Relaxed crystal structures

LaRhF6 (R-3), relaxed in r2SCAN:
{"group": "R-3", "cell": {"a": 5.312, "c": 15.216}, "sites": [["La", "3a", 0, 0, 0], ["Rh", "3b", 0, 0, 0.5], ["F", "18f", 0.0406, 0.3617, 0.2439]]}

CsPbLaF6 (P3), relaxed in r2SCAN:
{"group": "P3", "cell": {"a": 6.813, "c": 3.838}, "sites": [["Cs", "1a", 0, 0, 0], ["Pb", "1b", "1/3", "2/3", 0.108], ["La", "1c", "2/3", "1/3", 0.5332], ["F", "3d", 0.0628, 0.6745, 0.5216], ["F", "3d", 0.4457, 0.098, 0.0347]]}

CsPbLaF6 (Imm2), relaxed in r2SCAN:
{"group": "Imm2", "cell": {"a": 4.193, "b": 6.548, "c": 12.393}, "sites": [["Cs", "2a", 0, 0, 0], ["Pb", "2a", 0, 0, 0.3347], ["La", "2a", 0, 0, 0.666], ["F", "4d", 0, 0.3027, 0.173], ["F", "4d", 0, 0.1954, 0.5014], ["F", "4d", 0, 0.2679, 0.8076]]}

La2SeF4 (R-3m), relaxed in r2SCAN:
{"group": "R-3m", "cell": {"a": 4.186, "c": 23.311}, "sites": [["La", "6c", 0, 0, 0.2429], ["Se", "3a", 0, 0, 0], ["F", "6c", 0, 0, 0.1389], ["F", "6c", 0, 0, 0.4317]]}

LaF3 (P63/mmc), relaxed in r2SCAN:
{"group": "P6_3/mmc", "cell": {"a": 4.159, "c": 7.342}, "sites": [["La", "2c", "1/3", "2/3", 0.25], ["F", "2b", 0, 0, 0.25], ["F", "4f", "1/3", "2/3", 0.58]]}

NaSrLaF6 (P3), relaxed in r2SCAN:
{"group": "P3", "cell": {"a": 6.182, "c": 3.841}, "sites": [["Na", "1a", 0, 0, 0], ["Sr", "1b", "1/3", "2/3", 0.2389], ["La", "1c", "2/3", "1/3", 0.7218], ["F", "3d", 0.0763, 0.6983, 0.737], ["F", "3d", 0.3909, 0.0945, 0.2232]]}
